Relaxed structures: Hg0.5Cd0.5S/InP on InP(110)

Each layer is strained to the substrate's lattice, and an alloy is one quasirandom cell.

A superlattice of the two layers (Cd16Hg16In32P32S32), relaxed in r2SCAN:
128
Lattice="8.3226 0 0 0 11.77 0 0 0 33.2929" pbc="T T T"
Hg 8.319 0.099 0.834
Hg 0 5.955 0.837
Hg 4.164 5.966 0.852
Cd 4.162 11.738 0.987
S 6.242 4.349 1.059
S 2.083 4.354 1.056
S 2.071 10.232 1.052
S 6.249 10.222 1.058
S 4.16 1.315 3.142
S 8.321 1.307 3.133
Hg 2.071 2.8 3.117
Hg 6.249 2.801 3.125
S 4.184 7.219 3.13
S 8.31 7.223 3.109
Hg 2.086 8.676 3.138
Cd 6.247 8.697 3.124
S 2.088 4.297 5.192
S 6.225 4.283 5.212
Cd 4.16 5.759 5.199
Hg 8.313 5.765 5.2
S 2.085 10.181 5.215
S 6.241 10.166 5.195
Cd 4.167 11.634 5.222
Cd 8.321 11.623 5.208
S 4.183 1.33 7.295
S 8.31 1.338 7.271
Hg 2.086 2.808 7.274
Cd 6.245 2.815 7.28
S 4.16 7.239 7.267
S 8.319 7.256 7.289
Cd 2.083 8.698 7.278
Cd 6.235 8.705 7.274
S 2.095 10.172 9.348
S 2.082 4.285 9.369
S 6.244 4.278 9.355
Hg 0.001 5.775 9.375
Hg 4.164 5.778 9.369
S 6.218 10.154 9.361
Cd 4.161 11.649 9.374
Hg 8.312 11.636 9.365
Hg 6.238 2.813 11.445
Hg 2.091 8.719 11.449
Cd 6.242 8.718 11.448
S 4.16 1.312 11.467
S 8.32 1.322 11.473
Hg 2.081 2.809 11.456
S 4.179 7.233 11.48
S 8.314 7.249 11.471
S 2.092 4.277 13.545
S 6.222 4.285 13.539
Hg 0.004 5.738 13.533
Cd 4.151 5.752 13.536
S 2.083 10.185 13.55
S 6.242 10.18 13.524
Cd 0.002 11.637 13.551
Cd 4.161 11.641 13.554
S 0.009 1.396 15.607
S 4.156 1.396 15.61
S 4.163 7.28 15.607
S 8.321 7.295 15.623
Cd 6.246 2.901 15.679
Cd 2.085 8.807 15.69
Cd 6.237 8.819 15.674
Hg 2.081 3.026 15.831
In 0 0.027 17.735
In 4.162 0.028 17.739
P 6.243 4.467 17.665
In 4.193 5.932 17.75
P 2.082 10.366 17.675
P 6.241 10.364 17.672
P 2.08 4.536 17.757
In 8.292 5.935 17.752
P 4.166 1.581 19.758
P 8.318 1.579 19.754
In 2.08 3.038 19.805
In 6.243 3.06 19.771
P 4.165 7.476 19.766
P 8.32 7.476 19.771
In 2.081 8.948 19.768
In 6.243 8.954 19.772
In 0 0.111 21.839
In 4.162 0.111 21.843
In 4.163 5.995 21.842
In 8.321 5.996 21.846
P 2.081 4.526 21.87
P 6.242 4.523 21.857
P 2.081 10.41 21.856
P 6.242 10.412 21.86
P 0 1.585 23.918
P 4.161 1.583 23.925
In 2.081 3.053 23.943
In 6.242 3.053 23.935
P 0 7.471 23.923
P 4.161 7.47 23.919
In 2.081 8.94 23.933
In 6.242 8.94 23.934
In 0 0.112 25.993
In 4.161 0.112 26.003
P 2.081 4.529 26.02
P 6.242 4.527 26.014
In -0.001 5.997 25.997
In 4.162 5.997 25.994
P 2.08 10.413 26.013
P 6.242 10.412 26.014
P -0.001 1.589 28.067
P 4.161 1.585 28.08
In 2.082 3.056 28.098
In 6.24 3.056 28.095
P 0 7.47 28.073
P 4.161 7.473 28.068
In 2.08 8.942 28.093
In 6.242 8.942 28.094
In 0 0.115 30.139
In 0 5.988 30.14
In 4.16 5.994 30.135
In 4.161 0.136 30.173
P 2.083 4.524 30.187
P 6.238 4.524 30.185
P 2.085 10.423 30.173
P 6.237 10.423 30.174
P 0 1.597 32.194
In 2.112 2.998 32.23
In 6.21 2.998 32.228
P 0 7.467 32.2
P 4.16 7.465 32.202
In 2.08 8.903 32.212
In 6.241 8.901 32.21
P 4.161 1.526 32.287
